Relaxed structures from a DFT study of interstitial Al at the 30° Shockley partial in Si (Fd-3m)

They can include metastable forms and reference structures, such as a clean host or a free molecule. Learned potentials proposed many of the starting structures, and made any amorphous part.

The defect in the perfect supercell (AlSi576, charge +1), relaxed in r2SCAN:
577
Lattice="20.0042 -18.8602 0 20.0042 18.8602 0 0 0 15.3993" pbc="T T T"
Si 20.002 -16.502 0
Si 22.225 -15.718 0
Si 15.558 -13.356 0
Si 22.221 -13.361 0.001
Si 17.78 -12.572 0
Si 24.443 -12.577 0.002
Si 11.114 -10.214 -0.001
Si 17.778 -10.215 0
Si 24.425 -10.219 0.007
Si 13.336 -9.429 0
Si 20 -9.43 0
Si 26.639 -9.427 0.021
Si 13.336 -7.072 0
Si 20.002 -7.073 0
Si 26.66 -7.071 0
Si 8.892 -6.286 0
Si 15.558 -6.287 0
Si 22.223 -6.286 0
Si 28.879 -6.275 0.015
Si 8.891 -3.929 0
Si 15.559 -3.93 0
Si 22.225 -3.929 0
Si 28.89 -3.918 0
Si 35.566 -3.918 0.003
Si 4.446 -3.144 0
Si 11.114 -3.144 0
Si 17.781 -3.145 -0.001
Si 24.447 -3.141 0
Si 31.104 -3.113 0.021
Si 4.444 -0.787 0
Si 11.113 -0.787 0
Si 17.783 -0.788 -0.001
Si 24.449 -0.784 0
Si 31.113 -0.761 0.007
Si 37.787 -0.781 0
Si 0.001 0.001 0
Si 6.667 -0.003 0
Si 13.336 -0.004 0
Si 20.005 -0.002 0
Si 26.67 0.004 0
Si 33.341 0.008 0.002
Si 6.664 2.354 0
Si 13.338 2.354 0
Si 20.007 2.356 0
Si 26.672 2.361 0
Si 33.34 2.365 0.001
Si 8.888 3.137 0
Si 15.561 3.135 0
Si 22.229 3.143 0
Si 28.894 3.148 0
Si 35.564 3.148 0
Si 8.881 5.494 0.003
Si 15.569 5.493 0.004
Si 22.23 5.5 0
Si 28.895 5.505 0
Si 11.11 6.263 0.004
Si 17.788 6.282 0.001
Si 24.452 6.288 0
Si 31.118 6.289 0
Si 11.097 8.62 0.027
Si 17.793 8.638 0.004
Si 24.453 8.645 -0.001
Si 20.012 9.431 0.001
Si 26.674 9.432 -0.001
Si 13.353 11.812 0.027
Si 20.008 11.787 0.001
Si 26.674 11.789 0
Si 15.58 12.585 0.004
Si 22.23 12.574 0
Si 22.228 14.931 0
Si 17.786 15.721 0
Si 13.394 9.389 0.097
Si 18.892 -15.716 1.925
Si 18.89 -13.359 1.925
Si 25.555 -13.363 1.926
Si 14.447 -12.571 1.925
Si 21.112 -12.574 1.926
Si 14.446 -10.214 1.925
Si 21.104 -10.217 1.928
Si 27.773 -10.222 1.928
Si 10.003 -9.428 1.924
Si 16.668 -9.429 1.925
Si 23.324 -9.43 1.932
Si 29.992 -9.427 1.942
Si 10.002 -7.072 1.924
Si 16.669 -7.073 1.925
Si 23.332 -7.073 1.926
Si 30.003 -7.07 1.929
Si 12.225 -6.286 1.924
Si 18.891 -6.288 1.925
Si 25.555 -6.285 1.928
Si 32.222 -6.274 1.942
Si 5.557 -3.929 1.925
Si 12.225 -3.93 1.924
Si 18.893 -3.931 1.924
Si 25.558 -3.927 1.925
Si 32.231 -3.917 1.927
Si 7.78 -3.144 1.925
Si 14.447 -3.145 1.924
Si 21.114 -3.144 1.925
Si 27.78 -3.138 1.928
Si 34.453 -3.137 1.928
Si 1.111 -0.785 1.925
Si 7.779 -0.787 1.925
Si 14.448 -0.788 1.925
Si 21.116 -0.787 1.924
Si 27.782 -0.78 1.926
Si 34.452 -0.779 1.926
Si 3.334 -0.001 1.925
Si 10.002 -0.003 1.925
Si 16.672 -0.005 1.924
Si 23.338 0 1.925
Si 30.001 0.014 1.932
Si 36.675 0.004 1.926
Si 3.332 2.357 1.925
Si 10.001 2.354 1.926
Si 16.674 2.352 1.926
Si 23.34 2.358 1.924
Si 30.004 2.369 1.928
Si 36.673 2.361 1.925
Si 5.554 3.141 1.925
Si 12.226 3.136 1.926
Si 18.896 3.14 1.925
Si 25.561 3.145 1.925
Si 32.228 3.148 1.926
Si 12.227 5.493 1.932
Si 18.899 5.497 1.926
Si 25.563 5.502 1.924
Si 32.229 5.505 1.925
Si 7.774 6.283 1.928
Si 14.458 6.251 1.938
Si 21.12 6.286 1.925
Si 27.784 6.29 1.925
Si 21.122 8.643 1.926
Si 27.785 8.646 1.924
Si 16.707 9.432 1.938
Si 23.343 9.431 1.924
Si 16.678 11.788 1.932
Si 23.341 11.788 1.925
Si 18.9 12.575 1.926
Si 25.563 12.575 1.924
Si 18.895 14.933 1.926
Si 21.118 15.718 1.925
Si 14.513 8.598 2.022
Si 20.003 -16.502 3.85
Si 22.225 -15.717 3.85
Si 15.557 -13.357 3.85
Si 22.223 -13.36 3.85
Si 17.779 -12.573 3.85
Si 11.113 -10.214 3.849
Si 13.335 -9.429 3.849
Si 13.335 -7.072 3.85
Si 20.001 -7.073 3.85
Si 26.669 -7.073 3.85
Si 8.892 -6.286 3.849
Si 15.558 -6.287 3.849
Si 8.891 -3.929 3.85
Si 15.559 -3.93 3.849
Si 22.225 -3.929 3.85
Si 28.894 -3.926 3.85
Si 4.447 -3.143 3.85
Si 11.114 -3.145 3.85
Si 17.782 -3.147 3.849
Si 4.445 -0.786 3.85
Si 11.114 -0.788 3.85
Si 17.784 -0.791 3.848
Si 24.449 -0.785 3.85
Si 37.786 -0.783 3.85
Si 0.001 0.001 3.85
Si 6.668 -0.001 3.85
Si 13.337 -0.005 3.85
Si 20.005 -0.002 3.849
Si 6.667 2.356 3.85
Si 20.008 2.355 3.849
Si 26.672 2.361 3.85
Si 33.34 2.362 3.85
Si 22.229 3.142 3.849
Si 35.562 3.146 3.85
Si 22.231 5.5 3.849
Si 24.453 6.288 3.849
Si 31.117 6.29 3.85
Si 24.456 8.645 3.848
Si 26.676 9.432 3.848
Si 26.674 11.789 3.849
Si 22.232 12.575 3.85
Si 22.229 14.932 3.85
Si 17.784 15.72 3.85
Si 24.446 -12.575 3.85
Si 17.776 -10.216 3.851
Si 24.443 -10.218 3.851
Si 19.997 -9.43 3.852
Si 26.665 -9.429 3.852
Si 22.223 -6.286 3.851
Si 28.89 -6.283 3.853
Si 35.566 -3.925 3.851
Si 24.447 -3.142 3.85
Si 31.114 -3.137 3.852
Si 31.117 -0.779 3.851
Si 26.67 0.003 3.851
Si 33.34 0.005 3.851
Si 13.338 2.352 3.851
Si 8.889 3.14 3.85
Si 15.565 3.128 3.854
Si 28.893 3.151 3.852
Si 8.888 5.497 3.851
Si 15.571 5.482 3.861
Si 28.894 5.507 3.851
Si 11.111 6.281 3.852
Si 17.789 6.282 3.852
Si 11.115 8.637 3.854
Si 17.804 8.64 3.861
Si 13.333 9.433 3.872
Si 20.021 9.431 3.854
Si 13.343 11.789 3.854
Si 20.01 11.788 3.851
Si 15.563 12.578 3.852
Si 18.892 -15.716 5.774
Si 18.89 -13.359 5.774
Si 25.558 -13.361 5.774
Si 14.446 -12.572 5.774
Si 21.113 -12.574 5.774
Si 14.444 -10.215 5.774
Si 21.11 -10.217 5.774
Si 27.78 -10.219 5.774
Si 10.003 -9.428 5.774
Si 16.665 -9.429 5.774
Si 23.333 -9.43 5.774
Si 30.003 -9.429 5.774
Si 10.002 -7.071 5.774
Si 16.668 -7.072 5.774
Si 23.335 -7.073 5.774
Si 30.006 -7.072 5.774
Si 12.225 -6.287 5.774
Si 18.89 -6.287 5.774
Si 25.557 -6.285 5.774
Si 32.227 -6.283 5.774
Si 5.558 -3.928 5.774
Si 12.225 -3.93 5.774
Si 18.892 -3.931 5.774
Si 25.559 -3.928 5.774
Si 32.23 -3.925 5.774
Si 7.78 -3.144 5.774
Si 14.447 -3.146 5.774
Si 21.114 -3.144 5.774
Si 27.781 -3.14 5.774
Si 34.452 -3.139 5.774
Si 1.112 -0.785 5.774
Si 7.779 -0.787 5.774
Si 14.449 -0.79 5.774
Si 21.116 -0.787 5.774
Si 27.783 -0.783 5.774
Si 34.452 -0.782 5.774
Si 3.334 0 5.774
Si 10.002 -0.002 5.774
Si 16.674 -0.011 5.774
Si 23.337 0 5.774
Si 30.004 0.005 5.774
Si 36.675 0.003 5.774
Si 16.679 2.342 5.774
Si 3.332 2.357 5.774
Si 10.002 2.355 5.774
Si 23.34 2.358 5.774
Si 30.005 2.363 5.774
Si 36.673 2.36 5.774
Si 5.555 3.142 5.774
Si 12.225 3.138 5.774
Si 18.897 3.138 5.774
Si 25.561 3.146 5.774
Si 32.228 3.147 5.774
Si 12.226 5.495 5.774
Si 18.901 5.495 5.774
Si 25.562 5.503 5.774
Si 32.228 5.504 5.774
Si 7.776 6.285 5.774
Si 14.449 6.279 5.774
Si 21.122 6.285 5.775
Si 27.783 6.292 5.775
Si 14.458 8.637 5.774
Si 21.133 8.642 5.774
Si 27.784 8.648 5.774
Si 16.678 9.432 5.774
Si 23.351 9.431 5.774
Si 16.677 11.789 5.774
Si 23.343 11.788 5.774
Si 18.899 12.576 5.774
Si 25.564 12.575 5.774
Si 18.895 14.933 5.774
Si 21.118 15.718 5.774
Si 20.003 -16.502 7.699
Si 22.225 -15.717 7.699
Si 15.557 -13.357 7.699
Si 22.223 -13.36 7.699
Si 17.779 -12.573 7.699
Si 24.445 -12.575 7.698
Si 11.113 -10.214 7.7
Si 17.776 -10.216 7.698
Si 24.443 -10.218 7.698
Si 13.334 -9.429 7.7
Si 19.997 -9.43 7.697
Si 26.665 -9.429 7.696
Si 13.335 -7.072 7.7
Si 20.001 -7.073 7.699
Si 26.669 -7.073 7.699
Si 8.892 -6.286 7.7
Si 15.558 -6.287 7.7
Si 22.223 -6.286 7.698
Si 28.89 -6.283 7.695
Si 8.891 -3.929 7.699
Si 15.559 -3.93 7.7
Si 22.225 -3.929 7.699
Si 28.894 -3.925 7.699
Si 35.566 -3.925 7.698
Si 4.447 -3.143 7.699
Si 11.114 -3.145 7.699
Si 17.782 -3.147 7.7
Si 24.447 -3.142 7.699
Si 31.114 -3.137 7.696
Si 4.445 -0.786 7.699
Si 11.114 -0.788 7.699
Si 17.784 -0.791 7.701
Si 24.449 -0.785 7.699
Si 31.117 -0.779 7.698
Si 37.786 -0.783 7.699
Si 0.001 0.001 7.699
Si 6.668 -0.001 7.699
Si 13.337 -0.005 7.699
Si 20.005 -0.002 7.7
Si 26.67 0.003 7.698
Si 33.34 0.005 7.698
Si 6.667 2.356 7.699
Si 13.338 2.352 7.697
Si 20.008 2.355 7.7
Si 26.672 2.361 7.699
Si 33.34 2.362 7.699
Si 8.889 3.14 7.699
Si 15.565 3.128 7.694
Si 22.229 3.142 7.7
Si 35.562 3.146 7.699
Si 28.893 3.151 7.697
Si 8.888 5.497 7.698
Si 15.571 5.482 7.688
Si 22.231 5.5 7.7
Si 28.894 5.507 7.698
Si 11.111 6.281 7.697
Si 17.789 6.282 7.697
Si 24.453 6.288 7.7
Si 31.117 6.29 7.699
Si 11.115 8.637 7.694
Si 17.803 8.64 7.688
Si 24.456 8.645 7.701
Si 13.333 9.433 7.677
Si 20.021 9.431 7.694
Si 26.676 9.432 7.7
Si 13.343 11.789 7.694
Si 20.01 11.788 7.697
Si 26.674 11.789 7.7
Si 15.563 12.578 7.697
Si 22.232 12.575 7.699
Si 22.229 14.932 7.699
Si 17.784 15.72 7.699
Si 14.512 8.598 9.527
Si 18.892 -15.716 9.624
Si 18.89 -13.359 9.623
Si 25.555 -13.363 9.623
Si 14.447 -12.571 9.624
Si 21.111 -12.574 9.623
Si 14.446 -10.214 9.624
Si 21.105 -10.217 9.621
Si 27.773 -10.222 9.621
Si 10.003 -9.428 9.625
Si 16.668 -9.429 9.624
Si 23.324 -9.43 9.617
Si 29.992 -9.427 9.606
Si 10.002 -7.072 9.625
Si 16.669 -7.073 9.624
Si 23.332 -7.073 9.623
Si 30.003 -7.07 9.619
Si 12.225 -6.286 9.625
Si 18.891 -6.288 9.624
Si 25.554 -6.285 9.621
Si 32.222 -6.274 9.606
Si 5.557 -3.929 9.624
Si 12.225 -3.929 9.624
Si 18.893 -3.931 9.625
Si 25.558 -3.927 9.624
Si 32.23 -3.917 9.621
Si 7.78 -3.144 9.624
Si 14.447 -3.145 9.624
Si 21.114 -3.144 9.624
Si 27.78 -3.138 9.621
Si 34.453 -3.136 9.621
Si 1.111 -0.785 9.624
Si 7.779 -0.787 9.624
Si 14.448 -0.788 9.624
Si 21.116 -0.787 9.624
Si 27.782 -0.78 9.623
Si 34.452 -0.779 9.623
Si 3.334 -0.001 9.624
Si 10.002 -0.003 9.624
Si 16.672 -0.005 9.624
Si 23.338 0 9.624
Si 30.001 0.014 9.617
Si 36.675 0.004 9.623
Si 3.332 2.356 9.624
Si 10.001 2.354 9.623
Si 16.674 2.352 9.623
Si 23.34 2.358 9.624
Si 30.004 2.369 9.621
Si 36.673 2.361 9.624
Si 5.554 3.141 9.623
Si 12.226 3.136 9.623
Si 18.896 3.14 9.624
Si 25.561 3.145 9.624
Si 32.228 3.148 9.623
Si 12.227 5.493 9.616
Si 18.899 5.497 9.623
Si 25.563 5.502 9.625
Si 32.229 5.505 9.624
Si 7.774 6.283 9.621
Si 14.457 6.251 9.611
Si 21.12 6.286 9.624
Si 27.784 6.29 9.624
Si 21.122 8.643 9.623
Si 27.785 8.646 9.625
Si 16.707 9.432 9.611
Si 23.343 9.431 9.624
Si 16.678 11.788 9.616
Si 23.341 11.788 9.624
Si 18.9 12.575 9.623
Si 25.563 12.575 9.624
Si 18.895 14.933 9.623
Si 21.118 15.718 9.624
Si 20.002 -16.502 11.549
Si 22.225 -15.718 11.548
Si 15.558 -13.356 11.549
Si 22.221 -13.361 11.548
Si 17.78 -12.572 11.549
Si 24.443 -12.577 11.546
Si 11.114 -10.214 11.549
Si 17.778 -10.215 11.549
Si 24.425 -10.219 11.542
Si 13.336 -9.429 11.549
Si 20 -9.43 11.548
Si 26.639 -9.427 11.528
Si 13.336 -7.072 11.549
Si 20.001 -7.073 11.549
Si 26.66 -7.071 11.549
Si 8.892 -6.286 11.549
Si 15.558 -6.287 11.549
Si 22.223 -6.286 11.549
Si 28.879 -6.275 11.534
Si 8.891 -3.929 11.549
Si 15.559 -3.93 11.549
Si 22.225 -3.929 11.549
Si 28.89 -3.917 11.549
Si 35.566 -3.918 11.546
Si 4.446 -3.144 11.549
Si 11.114 -3.144 11.549
Si 17.781 -3.145 11.549
Si 24.447 -3.141 11.549
Si 31.104 -3.112 11.528
Si 4.444 -0.787 11.549
Si 11.113 -0.787 11.549
Si 17.783 -0.788 11.549
Si 24.449 -0.784 11.549
Si 31.113 -0.761 11.542
Si 37.787 -0.781 11.548
Si 0.001 0.001 11.549
Si 6.667 -0.003 11.549
Si 13.336 -0.003 11.549
Si 20.005 -0.002 11.549
Si 26.67 0.004 11.549
Si 33.341 0.008 11.547
Si 6.664 2.354 11.548
Si 13.338 2.354 11.548
Si 20.007 2.356 11.549
Si 26.672 2.361 11.549
Si 33.34 2.365 11.548
Si 8.888 3.137 11.549
Si 15.561 3.135 11.548
Si 22.229 3.143 11.549
Si 28.894 3.148 11.549
Si 35.564 3.148 11.549
Si 8.881 5.494 11.546
Si 15.568 5.493 11.545
Si 22.23 5.5 11.549
Si 28.895 5.505 11.549
Si 11.11 6.263 11.545
Si 17.788 6.282 11.548
Si 24.452 6.288 11.549
Si 31.118 6.289 11.549
Si 11.097 8.62 11.521
Si 17.793 8.638 11.545
Si 24.453 8.645 11.549
Si 13.394 9.39 11.452
Si 20.013 9.431 11.548
Si 26.674 9.432 11.549
Si 13.353 11.812 11.522
Si 20.008 11.787 11.548
Si 26.673 11.789 11.549
Si 15.58 12.585 11.545
Si 22.23 12.574 11.549
Si 22.228 14.931 11.549
Si 17.786 15.722 11.549
Si 18.895 -15.712 13.474
Si 18.892 -13.356 13.474
Si 25.541 -13.375 13.474
Si 14.447 -12.571 13.474
Si 21.114 -12.572 13.474
Si 27.659 -10.26 13.474
Si 14.446 -10.214 13.474
Si 21.109 -10.216 13.474
Si 29.888 -9.472 13.474
Si 10.003 -9.429 13.474
Si 16.668 -9.429 13.474
Si 23.33 -9.429 13.474
Si 10.003 -7.072 13.474
Si 16.669 -7.073 13.474
Si 23.332 -7.072 13.474
Si 29.972 -7.049 13.474
Si 12.225 -6.287 13.474
Si 18.891 -6.287 13.474
Si 25.554 -6.283 13.474
Si 32.228 -6.161 13.473
Si 5.557 -3.929 13.474
Si 12.225 -3.93 13.474
Si 18.892 -3.93 13.474
Si 25.557 -3.926 13.474
Si 32.228 -3.797 13.474
Si 7.78 -3.144 13.474
Si 14.447 -3.145 13.474
Si 21.114 -3.143 13.474
Si 27.778 -3.137 13.474
Si 34.476 -3.113 13.474
Si 1.109 -0.787 13.474
Si 7.779 -0.787 13.474
Si 14.448 -0.788 13.474
Si 21.116 -0.786 13.474
Si 27.782 -0.779 13.474
Si 34.46 -0.762 13.474
Si 3.331 -0.005 13.474
Si 10.002 -0.003 13.474
Si 16.671 -0.004 13.474
Si 23.338 0.001 13.474
Si 30.003 0.009 13.474
Si 36.683 0.013 13.474
Si 3.326 2.351 13.474
Si 10 2.355 13.474
Si 16.674 2.353 13.474
Si 23.34 2.358 13.474
Si 30.005 2.365 13.474
Si 36.677 2.368 13.474
Si 5.548 3.131 13.474
Si 12.225 3.135 13.474
Si 18.896 3.14 13.474
Si 25.561 3.145 13.474
Si 32.229 3.147 13.474
Si 12.225 5.492 13.474
Si 18.898 5.498 13.474
Si 25.562 5.502 13.474
Si 32.229 5.504 13.474
Si 7.759 6.253 13.474
Si 14.453 6.262 13.474
Si 21.12 6.286 13.474
Si 27.784 6.29 13.474
Si 14.482 8.619 13.474
Si 21.121 8.643 13.474
Si 27.785 8.646 13.474
Si 16.695 9.432 13.474
Si 23.342 9.431 13.474
Al 12.222 10.218 13.475
Si 16.678 11.79 13.474
Si 23.34 11.788 13.474
Si 18.901 12.576 13.474
Si 25.563 12.574 13.474
Si 18.894 14.933 13.474
Si 21.117 15.716 13.474
